Relaxed structures: amorphous Ge40S36Se24

A learned potential made each cell by melting and quenching, and DFT then relaxed it at 0 K.

A cell of the glass, with its volume free (Ge40S36Se24), relaxed in r2SCAN+rVV10:
100
Lattice="13.9688 0 0 0 13.9688 0 0 0 13.9688" pbc="T T T"
S 9.93 7.863 0.059
S 5.105 7.555 0.2
Ge 0.41 9.318 0.55
S 11.2 4.675 0.571
S 5.833 2.494 1.097
Ge 2.702 5.576 1.129
S 2.436 10.124 1.347
Ge 7.963 1.948 1.516
Se 0.56 4.279 1.517
Ge 10.134 9.48 1.76
Se 12.678 10.096 2.054
Se 7.614 13.683 2.19
S 0.878 13.528 2.345
S 11.171 13.668 2.296
Ge 4.986 7.583 2.448
S 6.141 9.529 2.588
S 9.201 3.363 2.711
Se 6.512 5.828 2.965
Se 2.831 7.098 3.217
S 4.204 12.433 3.224
Ge 11.303 5.819 3.392
Ge 13.029 13.964 3.556
Ge 9.439 13.534 3.696
Se 9.974 7.937 3.787
Se 13.47 6.963 3.928
S 13.201 2.201 4.102
Ge 5.283 10.682 4.242
Ge 2.007 12.661 4.173
Ge 1.662 2.685 4.262
Ge 4.918 0.55 4.402
Ge 12.253 9.071 4.562
S 9.109 11.566 4.757
Ge 8.982 3.165 4.927
Ge 0.405 10.823 5.026
Ge 6.296 5.75 5.299
Se 2.577 0.608 5.59
Se 9.077 0.889 5.595
Ge 7.008 11.742 5.603
Se 12.936 12.804 5.567
Se 3.898 9.466 5.697
S 6.995 3.686 5.798
Se 10.818 4.36 5.868
S 1.426 4.061 6.102
S 4.241 5.622 6.146
Ge 11.99 2.049 6.17
S 7.319 7.485 6.304
S 5.953 13.525 6.307
Ge 13.288 6.299 6.415
S 1.367 7.259 7.004
S 12.112 8.378 7.122
Ge 5.632 8.715 7.112
Se 1.154 11.002 7.351
Ge 13.871 3.126 7.468
Se 7.27 10.447 7.707
Ge 0.205 8.925 7.824
Se 4.737 2.057 7.936
Ge 4.531 5.8 8.374
S 8.447 2.12 8.465
Se 1.109 1.5 8.818
S 4.531 8.004 8.908
S 13.156 4.67 9.057
Ge 6.547 2.874 9.209
Se 9.153 12.738 9.208
Ge 2.981 2.794 9.339
S 2.667 5.02 9.333
Se 6.578 5.214 9.42
Ge 6.63 12.36 9.396
S 11.616 1.343 9.513
S 12.644 12.039 9.552
S 0.097 8.745 10.045
Ge 9.352 1.087 10.411
S 2.102 12.074 10.44
Ge 12.157 3.324 10.497
Ge 0.297 10.82 10.756
Ge 10.716 11.699 10.768
S 10.692 9.507 10.908
S 10.198 4.323 10.961
Ge 12.955 13.95 11.119
Se 7.173 8.466 11.283
Se 6.234 1.766 11.445
Ge 6.693 10.806 11.495
Ge 3.745 2.235 11.613
S 2.521 8.471 12.068
S 13.321 2.72 12.31
S 13.695 6.308 12.254
S 11.041 13.2 12.336
S 4.111 4.303 12.524
Ge 9.105 9.197 12.485
Ge 2.333 12.461 12.749
S 2.89 0.819 13.022
Se 13.503 10.997 12.985
Se 4.818 11.33 13.031
Ge 9.677 3.949 13.107
Ge 6.097 3.587 13.152
Se 8.351 11.325 13.189
Se 7.707 5.304 13.252
S 9.132 1.813 13.568
Ge 13.236 4.594 13.581
Ge 1.333 7.189 13.58
Ge 3.753 9.297 13.709

A cell of the glass, with its volume free (Ge40S36Se24), relaxed in r2SCAN+rVV10:
100
Lattice="13.9084 0 0 0 13.9084 0 0 0 13.9084" pbc="T T T"
Ge 10.747 11.416 0.035
Ge 9.447 3.931 0.14
Ge 2.24 4.549 0.227
S 0.081 5.096 0.354
Ge 0.849 7.377 0.46
Ge 13.633 2.479 0.561
S 10.853 5.93 0.645
S 6.02 2.259 0.695
Ge 9.463 8.014 0.805
S 11.346 9.451 0.934
Ge 5.393 0.179 1.321
S 3.789 10.611 1.284
Ge 2.324 12.371 1.321
S 10.714 12.971 1.585
Se 0.254 11.304 1.754
S 2.819 3.895 2.271
Se 6.958 5.38 2.274
Se 7.006 12.723 2.48
Se 3.329 0.155 2.611
Ge 6.888 3.026 2.627
S 13.175 2.461 2.814
Se 1.031 7.827 2.805
Ge 11.35 5.939 2.863
S 8.738 1.866 3.158
S 5.875 8.743 3.322
S 9.922 7.696 3.378
Ge 11.29 11.577 3.359
Ge 0.937 3.774 3.539
Ge 5.007 10.947 3.514
Ge 13.706 6.029 3.706
Ge 8.548 5.973 3.98
S 10.196 4.471 4.107
Ge 7.243 0.538 4.171
Se 8.971 10.748 4.213
Se 5.507 2.141 4.363
S 10.98 13.546 4.889
Se 0.466 13.621 5.115
Se 2.282 2.767 5.222
Se 2.562 10.569 5.418
Ge 6.017 8.219 5.475
S 13.053 7.001 5.599
Ge 9.323 12.353 5.846
S 12.698 10.511 5.921
Se 7.512 6.419 6.022
S 7.578 13.727 6.212
Se 4.061 7.192 6.364
Se 12.56 3.381 6.613
Se 6.638 10.206 6.608
Ge 1.909 12.564 6.583
Ge 12.526 12.889 6.672
S 3.82 13.752 6.893
Ge 0.918 3.051 7.136
Ge 3.015 9.102 7.226
Ge 10.312 9.452 7.183
Ge 13.208 5.599 7.357
Ge 13.653 9.957 7.819
S 1.435 5.066 7.917
S 9.842 11.652 7.87
S 1.118 8.246 8
Se 8.252 3.156 8.245
S 9.92 6.173 8.483
S 1.12 1.489 8.746
Se 0.897 11.872 8.686
Ge 3.277 0.946 8.767
Se 4.429 3.128 8.897
Ge 6.115 9.583 8.868
Ge 8.869 0.775 8.973
Ge 8.955 8.132 9.138
S 11.951 9.164 9.098
Ge 11.955 6.676 9.243
Se 3.852 10.085 9.213
S 6.727 7.5 9.251
Ge 6.743 3.028 9.955
S 10.866 0.895 10.188
S 7.177 11.059 10.192
S 3.773 13.484 10.39
S 13.085 3.673 10.693
S 7.232 1.077 10.869
Ge 3.876 4.484 11.02
S 0.779 6.788 11.067
Ge 3.098 6.999 11.183
Ge 11.211 2.709 11.356
S 6.125 4.556 11.471
Se 9.582 4.425 11.6
Ge 12.435 5.709 11.605
Se 9.528 8.258 11.629
Ge 4.962 0.965 11.822
Ge 7.915 9.915 11.99
S 1.333 10.027 12.089
Ge 13.572 8.441 12.275
S 12.205 11.941 12.292
Se 2.708 2.931 12.505
Ge 4.45 10.752 12.863
S 8.701 11.693 13.128
S 5.508 13.056 13.238
Se 6.184 9.028 13.317
Ge 0.254 11.58 13.269
S 1.757 13.254 13.252
Se 11.271 2.091 13.734
Se 3.298 6.682 13.748

A cell of the glass, with its volume free (Ge40S36Se24), relaxed in r2SCAN+rVV10:
100
Lattice="13.9259 0 0 0 13.9259 0 0 0 13.9259" pbc="T T T"
S 3.583 6.133 0.235
Ge 11.478 3.449 0.34
Se 8.707 9.373 0.515
S 9.226 3.089 0.565
Ge 12.744 5.562 0.595
S 4.519 2.704 0.763
Ge 6.512 10.702 0.808
Ge 2.482 1.787 0.928
S 10.859 6.848 0.85
Ge 2.499 11.909 1.222
Se 12.588 1.614 1.419
S 5.202 8.805 1.375
Se 12.961 9.324 1.42
Se 10.922 12.472 1.5
Ge 8.697 13.629 1.714
Ge 9.596 10.699 2.209
S 7.777 6.859 2.549
S 0.754 12.324 2.521
Se 0.059 5.211 2.676
Ge 9 2.984 2.799
Ge 9.93 6.387 2.774
Se 4.256 11.997 2.801
Ge 13.785 2.874 3.041
S 1.861 1.8 3.061
Ge 0.502 10.183 3.094
S 7.845 11.796 3.063
Ge 4.241 9.655 3.159
S 6.882 3.257 3.387
S 10.523 4.392 3.619
S 2.195 8.785 3.588
S 9.627 0.998 3.667
Se 4.372 5.908 3.779
Ge 6.695 5.419 3.877
Ge 10.658 9.78 4.309
S 11.037 7.507 4.444
Ge 12.914 10.501 4.991
Se 5.639 9.385 5.067
Se 6.125 13.529 5.095
Se 12.721 2.261 5.151
S 12.877 12.672 5.52
Ge 8.44 0.09 5.576
Ge 5.1 7.145 5.669
S 2.007 0.551 5.963
S 7.029 5.995 6.02
Ge 10.427 5.735 6.341
S 9.57 10.301 6.298
S 4.627 2.914 6.444
S 2.18 11.228 6.77
Ge 5.9 1.132 6.869
S 7.978 1.927 6.881
Ge 13.436 3.719 6.892
S 12.709 5.789 6.9
Se 13.276 9.126 6.901
Ge 0.744 12.871 6.909
S 1.688 4.14 6.99
Ge 2.711 2.187 7.283
Se 3.548 6.934 7.463
Ge 9.844 12.802 7.478
Ge 11.108 9.455 7.783
S 10.019 7.472 8.107
Se 4.887 10.159 8.314
S 7.743 12.347 8.429
Se 9.309 4.218 8.805
Ge 2.16 10.008 8.774
S 12.882 2.783 8.854
Ge 5.144 0.147 9.044
Se 13.611 13.353 8.971
Ge 4.922 7.911 9.17
Se 6.685 6.324 9.267
Se 3.118 1.491 9.555
S 11.094 10.666 9.609
Ge 10.656 5.902 9.708
Se 10.199 0.654 9.904
Ge 13.427 10.882 9.947
Ge 4.958 11.777 10.165
Ge 12.701 4.554 10.267
Ge 8.15 13.519 10.303
S 7.815 9.549 10.353
S 6.522 1.146 10.54
S 2.678 11.658 10.569
Ge 9.242 2.736 10.891
S 0.708 5.342 10.885
Ge 1.386 13.689 10.894
Ge 7.826 7.468 11.026
S 3.766 8.112 11.081
S 4.497 4.465 11.34
S 9.886 6.762 11.582
Se 13.099 8.455 11.834
Se 11.712 2.913 11.866
Ge 6.65 10.735 11.978
S 13.285 11.96 12.098
S 8.275 12.373 12.175
Ge 4.72 6.485 12.283
Ge 0.582 6.682 12.854
Se 6.854 6.947 13.096
Se 1.315 3.106 13.259
Ge 3.482 4.081 13.289
Ge 13.922 10.122 13.269
Se 2.834 13.671 13.656
Se 2.345 9.958 13.807

A cell of the glass, with its volume free (Ge40S36Se24), relaxed in r2SCAN+rVV10:
100
Lattice="13.7366 0 0 0 13.7366 0 0 0 13.7366" pbc="T T T"
S 9.178 7.883 0.089
S 6.755 10.307 0.303
Ge 9.041 0.655 0.494
Se 3.397 1.262 0.53
Ge 3.71 5.925 0.517
Ge 0.315 5.295 0.64
Ge 4.996 8.433 0.71
Ge 5.704 0.575 0.963
Ge 11.191 7.529 0.954
Ge 12.44 12.256 1.028
Se 10.872 1.968 1.151
Se 0.473 10.379 1.313
Ge 8.314 9.255 1.758
Ge 6.24 11.955 1.83
S 0.41 3.42 1.919
S 8.703 4.737 2.041
Ge 10.32 11.008 2.099
S 0.92 6.747 2.282
Ge 3.563 11.723 2.4
Se 8.587 12.932 2.384
Ge 3.643 2.133 2.7
S 3.732 4.46 2.698
Se 3.824 9.316 2.737
S 13.036 0.129 2.904
Ge 9.901 3.138 2.98
Se 6.96 7.646 3.116
Se 5.83 1.549 3.198
Ge 1.553 4.811 3.222
Se 11.017 7.486 3.346
Ge 8.904 6.393 3.527
Ge 1.454 13.176 3.604
S 2.197 1.548 4.276
Ge 6.036 10.534 4.283
S 11.177 10.89 4.274
Se 11.757 3.611 4.437
S 8.626 2.079 4.508
S 4.464 12.272 4.573
Ge 12.23 12.784 4.732
Se 1.114 8.635 4.941
Se 1.262 4.674 5.543
S 8.427 5.623 5.584
S 0.53 12.569 5.665
Ge 10.431 2.188 5.777
S 7.78 11.47 5.846
Se 4.54 6.801 5.868
Ge 2.205 6.79 6.02
Ge 5.027 9.163 6.236
S 10.974 0.112 6.33
Ge 8.63 9.276 6.268
Ge 3.2 12.57 6.582
S 11.826 7.114 6.666
Ge 9.962 5.979 7.153
Ge 1.297 9.254 7.192
S 3.291 10.305 7.543
S 3.108 2.462 7.677
S 6.478 3.113 7.667
Se 5.415 13.12 7.717
Se 10.268 3.569 7.878
S 6.603 9.046 7.896
S 9.992 10.242 7.921
S 13.284 10.368 7.918
S 13.343 1.969 8.174
S 1.621 7.277 8.155
Ge 11.645 8.81 8.174
Ge 7.31 11.38 8.179
S 9.032 6.738 8.938
Ge 1.6 1.59 9.09
Ge 4.719 3.023 9.1
Ge 8.127 3.094 9.131
Se 8.567 0.763 9.379
Se 1.99 13.028 9.494
Se 4.236 5.247 9.729
Se 11.904 12.766 9.746
Se 12.774 5.373 9.756
Ge 4.37 13.159 9.856
Ge 13 3.093 10.106
S 11.757 8.377 10.396
Ge 4.321 9.076 10.707
Ge 10.612 6.225 10.77
Ge 10.437 0.539 10.851
Se 4.892 1.513 10.921
S 1.265 2.614 11.027
S 7.83 4.194 11.048
S 0.891 10.49 11.182
Ge 5.949 5.58 11.332
Se 5.141 11.524 11.345
S 11.238 2.536 11.425
Ge 0.322 8.081 11.386
Se 6.481 7.868 11.483
Ge 12.873 11.848 11.69
S 9.707 13.045 12.58
S 1.885 5.293 12.847
S 11.439 10.534 12.817
S 3.215 8.953 12.895
Ge 2.285 11.146 13.14
S 13.546 13.442 13.075
S 5.41 4.653 13.281
Se 7.275 1.991 13.541
Ge 12.909 8.955 13.571
Se 11.799 5.41 13.695

A cell of the glass, with its volume free (Ge40S36Se24), relaxed in r2SCAN+rVV10:
100
Lattice="13.8016 0 0 0 13.8016 0 0 0 13.8016" pbc="T T T"
Ge 5.512 9.045 0.095
S 7.808 12.994 0.197
Ge 5.379 13.456 0.23
Ge 0.672 7.911 0.543
Ge 12.881 2.282 0.743
S 13.772 9.999 0.664
S 10.837 11.749 0.838
Ge 11.304 6.227 0.924
Ge 11.598 9.687 1.152
Ge 0.98 0.873 1.439
S 2.697 7.857 1.576
Se 9.162 2.17 1.658
S 13.399 6.343 1.717
Ge 8.272 10.987 1.707
Se 6.364 7.278 1.762
Ge 4.153 2.02 2.03
Se 5.546 10.896 2.141
S 0.889 12.819 2.581
S 9.95 5.863 2.666
S 12.534 3.293 2.795
Se 5.684 3.913 2.925
S 1.87 2.303 2.957
Ge 10.318 3.685 3.083
S 10.986 9.413 3.236
Ge 11.251 11.796 3.289
Ge 5.92 8.916 3.35
Se 4.862 0.47 3.83
Ge 2.352 7.912 3.791
Se 8.767 12.587 3.788
S 2.378 5.648 4.356
Ge 1.494 0.279 4.529
Se 0.519 9.224 4.482
Ge 5.911 2.343 4.696
Ge 4.896 5.608 4.807
S 4.183 8.703 4.79
Se 7.742 8.913 4.921
Ge 9.206 3.508 5.358
S 7.904 5.326 5.447
Se 12.755 0.362 5.518
S 7.899 1.687 5.467
Ge 7.829 11.199 5.479
Ge 12.654 2.823 5.583
S 12.937 6.021 5.74
S 5.796 12.078 5.791
Ge 1.127 5.199 6.275
Se 4.729 3.565 6.439
Ge 13.376 8.134 6.415
Se 1.114 2.904 6.604
S 11.405 9.109 6.794
S 9.134 11.622 7.25
Se 10.493 3.342 7.357
Ge 6.783 4.748 7.396
S 13.786 11.495 7.514
S 5.905 6.778 7.74
S 2.87 9.369 7.744
Se 3.213 13.099 7.898
Ge 13.517 0.012 7.97
Ge 10.025 5.848 8.023
Ge 5.462 12.291 7.965
Se 1.974 5.904 8.371
Ge 1.108 8.124 8.37
Ge 1.914 11.237 8.509
Se 11.126 13.66 8.785
Ge 11.218 8.674 9.035
Se 5.931 10.174 8.965
S 6.353 0.171 9.083
Ge 8.243 10.637 9.057
Ge 7.552 3.299 9.387
S 9.001 8.57 9.394
Se 12.004 6.525 9.454
Ge 4.62 6.503 9.643
Se 12.556 3.278 9.968
S 8.991 5.006 10.038
S 5.318 4.173 10.121
Se 2.452 2.647 10.479
Ge 4.513 0.078 10.556
Ge 11.581 1.195 10.609
Ge 0.498 9.076 10.635
Se 12.157 10.101 10.66
S 8.894 12.026 10.705
Se 1.872 10.997 10.889
Ge 0.351 2.502 11.496
S 6.071 7.114 11.684
S 13.302 0.458 11.877
S 9.764 1.488 11.918
Ge 8.535 6.264 12.078
Se 1.065 7.249 12.09
Se 5.093 11.778 12.082
Ge 5.672 4.993 12.232
Ge 7.448 11.523 12.321
S 5.552 1.523 12.367
Ge 3.475 2.393 12.642
S 10.884 4.809 13.009
S 7.541 4.375 13.124
S 7.767 9.513 13.111
S 0.436 3.692 13.393
S 2.409 0.555 13.487
Se 3.699 4.599 13.531
Ge 10.616 2.615 13.64
S 10.788 8.076 13.606

A cell of the glass, with its volume free (Ge40S36Se24), relaxed in r2SCAN+rVV10:
100
Lattice="13.9164 0 0 0 13.9164 0 0 0 13.9164" pbc="T T T"
Se 9.681 7.464 0.041
S 2.408 4.167 0.067
S 13.413 12.986 0.522
Ge 8.278 0.674 0.598
S 5.738 2.987 0.641
S 13.07 5.947 0.633
Se 8.75 10.48 1.443
Ge 11.427 13.356 1.621
Se 2.523 0.563 1.926
S 9.108 3.917 1.944
S 6.789 6.633 1.852
S 1.961 10.704 1.894
Ge 3.539 5.078 1.951
S 2.517 7.293 2.018
Se 12.294 9.519 1.993
Ge 0.95 12.744 2.151
S 5.453 9.858 2.26
Ge 10.687 11.16 2.614
Ge 6.947 11.659 2.629
Se 11.896 1.459 2.867
Ge 6.934 4.625 3.027
Se 8.144 0.366 3.095
Ge 9.668 2.158 3.281
Ge 3.747 10.652 3.344
S 1.963 3.903 3.373
Ge 0.143 9.869 3.608
S 13.776 12.317 4.071
Ge 3.276 0.582 4.155
Ge 2.847 7.369 4.165
S 4.897 2.107 4.508
S 4.122 12.455 4.698
Ge 9.495 7.528 4.786
Ge 3.534 3.867 4.864
Se 4.705 5.967 4.89
Ge 8.022 11.008 4.873
Se 10.437 11.102 4.98
S 8.145 5.368 5.108
Se 0.724 6.762 5.088
S 3.255 9.355 5.103
Ge 9.61 3.658 5.245
Se 11.821 4.57 5.163
S 1.678 0.852 5.649
S 7.509 8.813 5.726
Ge 1.505 12.494 5.959
S 7.251 12.594 6.339
S 10.393 7.448 6.977
Se 2.721 3.773 7.148
Ge 1.605 5.942 7.062
S 10.217 0.517 7.223
Ge 9.229 2.514 7.385
Ge 12.267 4.156 7.435
Se 13.116 12.684 7.505
Se 6.891 2.354 7.551
S 13.485 2.301 7.686
Ge 8.668 8.591 7.679
S 2.958 7.225 8.162
Ge 7.523 11.735 8.342
Ge 12.064 0.763 8.459
Ge 4.518 5.45 8.49
Se 13.63 5.798 8.518
S 9.396 10.535 8.506
S 5.712 10.479 8.638
Se 4.178 0.168 8.849
S 2.262 10.688 8.791
Se 10.355 4.092 8.866
S 7.486 7.439 9.19
Ge 6.378 0.934 9.443
S 12.78 9.932 9.432
Ge 0.317 11.614 9.355
S 7.839 13.258 9.935
Ge 1.195 4.081 10.183
Ge 6.417 9.125 10.271
S 3.684 4.34 10.483
S 11.603 0.997 10.614
Ge 12.234 3.256 10.775
S 4.333 8.209 10.782
Ge 2.78 9.998 10.909
Se 0.808 13.354 10.889
Ge 3.207 13.439 10.959
S 12.047 7.07 11.105
Se 6.668 2.494 11.167
Ge 12.777 9.188 11.538
S 1.022 5.976 11.585
Ge 9.564 8.772 11.632
S 6.443 6.299 12.085
Se 4.142 11.582 12.082
Se 7.423 10.045 12.157
Ge 3.181 5.655 12.346
Se 10.579 3.953 12.448
Se 3.146 1.33 12.469
Se 1.024 9.486 12.517
S 11.182 10.277 12.58
Ge 5.46 1.471 12.987
Ge 11.42 6.11 13.07
Ge 4.839 7.558 13.137
Ge 0.143 4.344 13.204
Se 6.4 13.299 13.564
S 10.202 13.654 13.706
Ge 8.07 3.194 13.814
Ge 7.766 5.826 13.87
